Relaxed point defects in Na5GdO4 (Pmmn)

Each is one defect in a periodic cell, named by the atoms that it adds and removes. Nearby atoms may have rearranged, and its site needn't be the most stable one. Unless it was free, the lattice is the bulk crystal's, which may come from another functional.

One interstitial O atom (Gd2Na10O9, net moment 14 μB), relaxed in r2SCAN with the lattice free:
21
Lattice="0 -0.0111 5.5753 7.649 0.0001 0 -0.0001 7.7779 5.5598" pbc="T T T"
O 3.879 1.914 2.401
O 7.588 1.914 2.401
Na 0.138 0.43 4.116
Na 3.68 0.43 4.116
Na 3.966 3.366 4.215
Na 7.501 3.366 4.215
Gd 1.909 5.704 4.412
Na 5.734 5.829 4.376
O 5.734 0.476 5.004
O 1.909 3.889 5.581
O 1.909 7.598 5.551
O 5.734 3.679 5.716
O 5.734 7.33 6.179
Na 1.909 1.912 6.781
Gd 5.734 1.819 6.871
Na 0.05 4.241 7.039
Na 3.768 4.241 7.039
Na 0.199 7.225 7.077
Na 3.619 7.225 7.077
O 0.116 5.734 8.804
O 3.702 5.734 8.804
